Relaxed structures from a DFT study of the step N-H* + Hf(NEtMe)4 → N-Hf(NEtMe)3* + HNEtMe on β-Si3N4(0001) with 6.0 NH2 and 6.0 NH per nm²

They can include metastable forms, forms that only their symmetry keeps from distorting, and reference structures, such as a clean host or a free molecule. Many lattices were held, and may come from another functional. Learned potentials proposed many of the starting structures, and made any amorphous part.

A slab (9 C, 68 H, 1 Hf, 72 N and 45 Si atoms), relaxed in r2SCAN+rVV10 with the first 60 atoms held:
195
Lattice="13.1581 0 0 -6.5791 11.3953 0 0 0 23" pbc="T T F"
H 10.907 0.976 4.75
H 6.859 1.361 4.75
H 1.971 1.461 4.75
H 4.328 4.775 4.75
H 0.28 5.159 4.75
H 8.55 5.26 4.75
H -2.251 8.573 4.75
H 6.859 8.958 4.75
H 1.971 9.058 4.75
H 4.546 1.866 5.11
H -0.657 2.727 5.11
H 9.269 3.005 5.109
H -2.033 5.664 5.11
H 5.922 6.525 5.11
H 2.689 6.803 5.109
H 4.546 9.463 5.11
H -0.657 10.323 5.11
H -3.89 10.602 5.109
N 8.772 0 5.947
Si 10.487 0.212 5.947
Si 7.731 1.379 5.947
Si 1.52 2.207 5.947
N -0.203 2.392 5.947
N 4.609 2.426 5.947
N 8.752 2.779 5.947
N 2.193 3.798 5.947
Si 3.908 4.011 5.947
Si 1.152 5.177 5.947
Si 8.099 6.006 5.947
N -1.97 6.225 5.947
N 6.376 6.191 5.947
N 2.173 6.577 5.947
N -4.386 7.597 5.947
Si -2.672 7.809 5.947
Si 7.731 8.975 5.947
Si 1.52 9.804 5.947
N -0.203 9.989 5.947
N 4.609 10.023 5.947
N -4.406 10.375 5.947
N 4.386 0 7.399
N 10.985 1.02 7.399
N 1.97 1.372 7.399
N 6.783 1.406 7.399
Si 5.059 1.591 7.399
Si -1.152 2.42 7.399
Si 9.251 3.586 7.399
N -2.193 3.799 7.399
N 4.406 4.818 7.399
N 0.203 5.205 7.399
N 8.549 5.171 7.399
Si -1.52 5.389 7.399
Si 5.427 6.218 7.399
Si 2.672 7.384 7.399
N 4.386 7.597 7.399
N -2.173 8.617 7.399
N 1.97 8.969 7.399
N 6.782 9.003 7.399
Si 5.059 9.188 7.399
Si -1.152 10.017 7.399
Si -3.908 11.183 7.399
Si 10.488 0.2 8.843
Si 7.736 1.387 8.848
N -0.221 2.39 8.849
N 4.609 2.41 8.841
N 8.762 2.79 8.848
Si 3.91 3.996 8.849
Si 8.086 6.011 8.849
N -1.96 6.214 8.844
N 6.359 6.185 8.846
N 2.18 6.594 8.849
Si 7.742 8.987 8.848
N -0.221 9.986 8.848
N 4.62 10.012 8.84
N -4.399 10.391 8.845
Si 1.505 2.206 8.854
N 2.19 3.797 8.877
Si 1.16 5.191 8.853
N -4.384 7.598 8.872
Si -2.664 7.799 8.851
Si 1.504 9.802 8.856
N 2.192 11.394 8.872
N 10.976 1.013 10.298
N 1.943 1.375 10.311
N 6.785 1.415 10.29
Si 5.067 1.583 10.301
Si -1.165 2.41 10.31
Si 9.253 3.612 10.297
N 4.401 4.797 10.304
N 0.218 5.219 10.308
N 8.544 5.187 10.303
Si -1.499 5.391 10.303
Si 5.409 6.198 10.304
Si 2.661 7.406 10.315
N -2.17 8.597 10.307
N 1.955 8.98 10.312
N 6.8 9.005 10.299
Si 5.084 9.174 10.29
Si -1.159 9.999 10.316
Si -3.915 11.198 10.31
N -2.188 3.805 10.395
N 4.385 7.593 10.399
N -2.195 11.389 10.403
Si 10.449 0.196 11.721
N -0.185 2.389 11.712
N 4.548 2.447 11.679
N 8.736 2.743 11.67
N 6.416 6.2 11.686
N -2.013 6.255 11.686
N 2.164 6.539 11.704
N -0.157 9.988 11.705
N 4.587 10.053 11.661
N -4.416 10.323 11.69
Si 7.699 1.388 11.758
Si 1.519 2.202 11.778
Si 3.881 4.017 11.765
Si 1.139 5.17 11.776
Si 8.111 6.013 11.761
Si -2.682 7.826 11.772
Si 7.717 8.959 11.77
Si 1.542 9.802 11.797
N 8.747 0.027 11.883
N 2.174 3.795 11.928
N -4.386 7.595 11.925
H 4.138 1.812 12.365
H -0.515 3.068 12.399
H -2.355 5.614 12.398
H 2.922 6.482 12.386
H 6.084 6.889 12.364
H 4.185 9.42 12.352
H -3.662 10.283 12.377
H -0.5 10.653 12.4
H 9.134 3.119 12.522
N 6.734 1.336 13.172
N 2.091 1.377 13.183
N 4.315 4.919 13.168
N 0.136 5.095 13.188
N 8.615 5.172 13.204
N -2.252 8.719 13.182
N 6.735 8.853 13.177
H 1.787 0.424 13.33
N 10.864 0.749 13.336
H 6.028 2.049 13.289
H 5.286 5.153 13.316
H -0.468 5.892 13.348
H -1.274 8.916 13.348
N 2.182 9.198 13.257
H 2.07 8.205 13.43
H 6.037 9.541 13.43
H 11.87 0.797 13.486
H 10.496 1.674 13.539
H 8.014 4.414 13.505
H 7.296 1.203 14.012
H 2.057 1.915 14.039
H 3.856 4.649 14.027
H 0.658 4.88 14.029
H 8.763 5.799 13.985
H -2.725 8.451 14.034
H 7.206 8.499 13.998
H 4.601 7.517 14.334
Hf 2.842 10.489 14.796
H 0.684 8.054 14.859
H 10.302 2.153 15.315
H 8.758 2.991 15.431
C 4.457 7.492 15.418
N 8.656 0.889 15.624
H 3.383 7.482 15.623
N 4.68 9.971 15.577
H 6.574 10.932 15.667
H 11.755 0.617 15.831
C 9.348 2.149 15.849
H 4.89 6.56 15.795
H -1.047 9.565 15.777
C 0.729 8.319 15.919
H 6.221 8.603 15.93
H 6.744 0.081 15.986
H 6.81 1.852 16.051
C 5.128 8.682 16.078
N 1.747 9.335 16.108
C 5.552 11.015 16.08
H -1.37 7.882 16.236
C 7.36 0.925 16.295
C -0.678 8.721 16.368
H 1.017 7.401 16.468
H 4.984 8.632 17.173
H 5.647 10.973 17.179
C 9.656 2.462 17.315
H 7.444 0.886 17.39
H 10.261 3.371 17.388
H -0.706 9.008 17.422
C 2.072 9.493 17.515
H 2.885 10.216 17.644
H 10.214 1.638 17.77
H 8.748 2.622 17.9
H 2.399 8.538 17.961
H 1.224 9.856 18.115

A slab (9 C, 68 H, 1 Hf, 72 N and 45 Si atoms), relaxed in rev-vdW-DF2 with the first 60 atoms held:
195
Lattice="13.1581 0 0 -6.5791 11.3953 0 0 0 23" pbc="T T F"
H 10.907 0.976 4.75
H 6.859 1.361 4.75
H 1.971 1.461 4.75
H 4.328 4.775 4.75
H 0.28 5.159 4.75
H 8.55 5.26 4.75
H -2.251 8.573 4.75
H 6.859 8.958 4.75
H 1.971 9.058 4.75
H 4.546 1.866 5.11
H -0.657 2.727 5.11
H 9.269 3.005 5.109
H -2.033 5.664 5.11
H 5.922 6.525 5.11
H 2.689 6.803 5.109
H 4.546 9.463 5.11
H -0.657 10.323 5.11
H -3.89 10.602 5.109
N 8.772 0 5.947
Si 10.487 0.212 5.947
Si 7.731 1.379 5.947
Si 1.52 2.207 5.947
N -0.203 2.392 5.947
N 4.609 2.426 5.947
N 8.752 2.779 5.947
N 2.193 3.798 5.947
Si 3.908 4.011 5.947
Si 1.152 5.177 5.947
Si 8.099 6.006 5.947
N -1.97 6.225 5.947
N 6.376 6.191 5.947
N 2.173 6.577 5.947
N -4.386 7.597 5.947
Si -2.672 7.809 5.947
Si 7.731 8.975 5.947
Si 1.52 9.804 5.947
N -0.203 9.989 5.947
N 4.609 10.023 5.947
N -4.406 10.375 5.947
N 4.386 0 7.399
N 10.985 1.02 7.399
N 1.97 1.372 7.399
N 6.783 1.406 7.399
Si 5.059 1.591 7.399
Si -1.152 2.42 7.399
Si 9.251 3.586 7.399
N -2.193 3.799 7.399
N 4.406 4.818 7.399
N 0.203 5.205 7.399
N 8.549 5.171 7.399
Si -1.52 5.389 7.399
Si 5.427 6.218 7.399
Si 2.672 7.384 7.399
N 4.386 7.597 7.399
N -2.173 8.617 7.399
N 1.97 8.969 7.399
N 6.782 9.003 7.399
Si 5.059 9.188 7.399
Si -1.152 10.017 7.399
Si -3.908 11.183 7.399
Si 10.49 0.206 8.858
Si 7.729 1.385 8.864
Si 1.509 2.201 8.87
N -0.221 2.392 8.861
N 4.607 2.41 8.853
N 8.763 2.788 8.859
N 2.189 3.798 8.897
Si 3.912 4.003 8.865
Si 1.153 5.19 8.869
Si 8.09 6.006 8.865
N -1.962 6.213 8.856
N 6.36 6.187 8.858
N 2.181 6.593 8.861
N -4.384 7.599 8.891
Si -2.661 7.806 8.868
Si 7.735 8.987 8.864
Si 1.508 9.795 8.874
N -0.221 9.987 8.861
N 4.618 10.012 8.852
N -4.397 10.39 8.858
N 2.191 11.393 8.892
N 10.981 1.013 10.324
N 1.938 1.371 10.341
N 6.783 1.42 10.319
Si 5.06 1.59 10.327
Si -1.156 2.413 10.337
Si 9.251 3.602 10.32
N 4.405 4.796 10.333
N 0.216 5.225 10.338
N 8.541 5.183 10.331
Si -1.506 5.398 10.329
Si 5.418 6.201 10.33
Si 2.658 7.397 10.342
N -2.164 8.595 10.337
N 1.95 8.976 10.343
N 6.797 9.009 10.327
Si 5.075 9.181 10.315
Si -1.149 10.002 10.344
Si -3.917 11.189 10.336
N -2.188 3.806 10.419
N 4.384 7.593 10.423
N -2.194 11.389 10.428
N 4.546 2.442 11.726
N 8.742 2.744 11.714
N -2.016 6.248 11.735
N 6.41 6.204 11.734
N 4.583 10.049 11.706
N -4.411 10.324 11.738
Si 10.453 0.207 11.765
Si 7.69 1.39 11.803
Si 1.521 2.194 11.823
N -0.191 2.389 11.761
Si 3.885 4.024 11.808
Si 1.129 5.173 11.822
Si 8.112 6.004 11.805
N 2.168 6.543 11.754
Si -2.678 7.832 11.816
Si 7.708 8.96 11.812
Si 1.547 9.794 11.846
N -0.162 9.993 11.755
N 8.746 0.028 11.933
N 2.172 3.796 11.977
N 8.771 7.594 11.975
H 4.108 1.799 12.405
H -0.516 3.095 12.442
H -2.388 5.593 12.434
H 2.948 6.461 12.425
H 6.089 6.927 12.4
H 4.147 9.41 12.388
H -3.634 10.258 12.415
H -0.494 10.695 12.436
H 9.152 3.133 12.565
N 6.716 1.322 13.223
N 2.113 1.368 13.235
N 4.313 4.944 13.217
N 0.115 5.081 13.241
N -2.256 8.746 13.231
N 6.708 8.838 13.221
H 5.997 2.035 13.342
N 8.629 5.159 13.258
N 2.202 9.191 13.315
H 1.821 0.401 13.378
N 10.873 0.763 13.391
H 5.294 5.189 13.352
H -0.507 5.876 13.397
H -1.272 8.966 13.383
H 11.89 0.814 13.533
H 2.103 8.185 13.48
H 6.004 9.537 13.459
H 10.508 1.702 13.586
H 8.016 4.403 13.573
H 8.777 5.804 14.039
H 7.288 1.187 14.069
H 2.064 1.911 14.099
H 3.868 4.648 14.087
H 0.648 4.876 14.089
H -2.717 8.455 14.094
H 7.2 8.517 14.056
H 4.591 7.503 14.464
H 0.656 8.09 14.904
Hf 2.842 10.496 14.868
H 10.262 2.182 15.361
H 8.701 3.011 15.527
C 4.466 7.498 15.558
N 8.624 0.896 15.695
N 4.684 9.994 15.678
H 3.389 7.483 15.785
H 6.594 10.947 15.761
H 11.772 0.654 15.884
C 9.313 2.162 15.923
H 4.918 6.57 15.948
H -1.074 9.569 15.922
C 0.72 8.319 15.981
H 6.244 8.63 16.019
H 6.708 0.069 16.063
H 6.765 1.854 16.133
C 5.144 8.707 16.188
N 1.745 9.333 16.186
C 5.56 11.049 16.165
H -1.378 7.853 16.32
C 7.326 0.922 16.374
H 1.024 7.374 16.495
C -0.684 8.697 16.474
H 5.024 8.672 17.295
H 5.647 11.034 17.274
C 9.653 2.464 17.39
H 7.414 0.881 17.478
H 10.247 3.39 17.459
H -0.695 8.941 17.548
C 2.07 9.476 17.6
H 2.902 10.188 17.737
H 10.243 1.64 17.826
H 8.751 2.6 18.004
H 2.379 8.503 18.042
H 1.221 9.851 18.205

A slab (9 C, 68 H, 1 Hf, 72 N and 45 Si atoms), relaxed in PBEsol with the first 60 atoms held:
195
Lattice="13.1581 0 0 -6.5791 11.3953 0 0 0 23" pbc="T T F"
H 10.907 0.976 4.75
H 6.859 1.361 4.75
H 1.971 1.461 4.75
H 4.328 4.775 4.75
H 0.28 5.159 4.75
H 8.55 5.26 4.75
H -2.251 8.573 4.75
H 6.859 8.958 4.75
H 1.971 9.058 4.75
H 4.546 1.866 5.11
H -0.657 2.727 5.11
H 9.269 3.005 5.109
H -2.033 5.664 5.11
H 5.922 6.525 5.11
H 2.689 6.803 5.109
H 4.546 9.463 5.11
H -0.657 10.323 5.11
H -3.89 10.602 5.109
N 8.772 0 5.947
Si 10.487 0.212 5.947
Si 7.731 1.379 5.947
Si 1.52 2.207 5.947
N -0.203 2.392 5.947
N 4.609 2.426 5.947
N 8.752 2.779 5.947
N 2.193 3.798 5.947
Si 3.908 4.011 5.947
Si 1.152 5.177 5.947
Si 8.099 6.006 5.947
N -1.97 6.225 5.947
N 6.376 6.191 5.947
N 2.173 6.577 5.947
N -4.386 7.597 5.947
Si -2.672 7.809 5.947
Si 7.731 8.975 5.947
Si 1.52 9.804 5.947
N -0.203 9.989 5.947
N 4.609 10.023 5.947
N -4.406 10.375 5.947
N 4.386 0 7.399
N 10.985 1.02 7.399
N 1.97 1.372 7.399
N 6.783 1.406 7.399
Si 5.059 1.591 7.399
Si -1.152 2.42 7.399
Si 9.251 3.586 7.399
N -2.193 3.799 7.399
N 4.406 4.818 7.399
N 0.203 5.205 7.399
N 8.549 5.171 7.399
Si -1.52 5.389 7.399
Si 5.427 6.218 7.399
Si 2.672 7.384 7.399
N 4.386 7.597 7.399
N -2.173 8.617 7.399
N 1.97 8.969 7.399
N 6.782 9.003 7.399
Si 5.059 9.188 7.399
Si -1.152 10.017 7.399
Si -3.908 11.183 7.399
N 4.604 2.41 8.849
N -1.965 6.215 8.849
N 4.615 10.014 8.845
Si 10.489 0.207 8.854
Si 7.728 1.382 8.858
Si 1.509 2.201 8.864
N -0.219 2.394 8.856
N 8.763 2.783 8.852
N 2.189 3.797 8.896
Si 3.91 4.003 8.859
Si 1.154 5.189 8.863
Si 8.091 6.008 8.857
N 6.363 6.191 8.851
N 2.181 6.59 8.855
N -4.382 7.6 8.891
Si -2.661 7.806 8.862
Si 7.736 8.986 8.857
Si 1.509 9.796 8.868
N -0.218 9.989 8.855
N -4.396 10.387 8.852
N 2.192 11.392 8.891
N 10.987 1.016 10.314
N 1.936 1.362 10.327
N 6.779 1.422 10.307
Si 5.055 1.591 10.322
Si -1.153 2.418 10.33
Si 9.254 3.598 10.308
N 4.413 4.798 10.319
N 0.211 5.232 10.324
N 8.541 5.178 10.316
Si -1.511 5.396 10.318
Si 5.419 6.207 10.318
Si 2.659 7.391 10.334
N -2.153 8.595 10.326
N 1.947 8.968 10.332
N 6.792 9.013 10.314
Si 5.07 9.18 10.305
Si -1.145 10.008 10.335
Si -3.914 11.183 10.328
N -2.188 3.806 10.408
N 4.383 7.593 10.413
N -2.194 11.389 10.421
Si 10.452 0.21 11.748
N 4.535 2.441 11.72
N 8.745 2.739 11.697
N -2.038 6.239 11.723
N 6.413 6.223 11.721
N 2.177 6.533 11.743
N -0.155 10.014 11.744
N 4.569 10.047 11.692
N -4.395 10.306 11.727
Si 7.694 1.388 11.782
Si 1.523 2.198 11.8
N -0.187 2.404 11.751
Si 3.881 4.028 11.787
Si 1.131 5.169 11.799
Si 8.111 6.005 11.779
Si -2.684 7.831 11.793
Si 7.709 8.953 11.79
Si 1.552 9.797 11.825
N 8.748 0.028 11.915
N 2.174 3.796 11.962
N 8.771 7.59 11.965
H 4.071 9.415 12.347
H 4.022 1.804 12.361
H -0.476 3.159 12.401
H -2.491 5.579 12.374
H 2.982 6.398 12.386
H 6.133 7.002 12.351
H -3.585 10.168 12.364
H -0.441 10.781 12.384
H 9.115 3.168 12.55
H 1.915 0.346 13.215
N 2.142 1.344 13.172
N 6.704 1.307 13.182
N 4.322 4.983 13.16
N 0.084 5.067 13.181
N 8.631 5.145 13.217
H 5.299 5.288 13.199
H -0.61 5.818 13.24
N -2.244 8.779 13.17
N 6.679 8.825 13.171
H -1.263 9.072 13.212
H 5.939 1.982 13.25
N 2.217 9.188 13.284
H 5.939 9.512 13.337
N 10.864 0.766 13.37
H 2.131 8.176 13.427
H 11.88 0.847 13.508
H 8.001 4.399 13.525
H 10.469 1.695 13.559
H 7.25 1.186 14.05
H 8.773 5.788 14.001
H 7.15 8.569 14.04
H 2.043 1.813 14.073
H 3.965 4.675 14.064
H 0.584 4.953 14.065
H -2.601 8.472 14.075
H 4.585 7.48 14.538
H 0.65 8.128 14.844
Hf 2.848 10.5 14.827
H 10.245 2.168 15.312
H 8.681 2.994 15.473
N 8.611 0.885 15.645
C 4.472 7.536 15.635
N 4.668 10.023 15.671
H 6.55 11.022 15.72
H 11.698 0.694 15.848
C 9.293 2.146 15.874
H 3.394 7.553 15.871
C 0.735 8.327 15.927
H 6.729 1.807 16.039
H 6.258 8.696 15.981
H -1.071 9.552 15.952
H 6.733 0.014 16.059
H 4.913 6.622 16.07
N 1.749 9.339 16.132
C 5.516 11.099 16.134
C 5.162 8.765 16.191
C 7.323 0.905 16.321
H -1.343 7.821 16.315
H 1.065 7.371 16.408
C -0.652 8.67 16.468
H 5.616 11.097 17.243
C 9.625 2.449 17.334
H 5.092 8.764 17.305
H 7.415 0.924 17.427
H 10.201 3.388 17.412
C 2.069 9.482 17.539
H -0.635 8.886 17.55
H 2.911 10.184 17.677
H 10.232 1.635 17.769
H 8.719 2.564 17.952
H 2.365 8.504 17.986
H 1.221 9.869 18.143
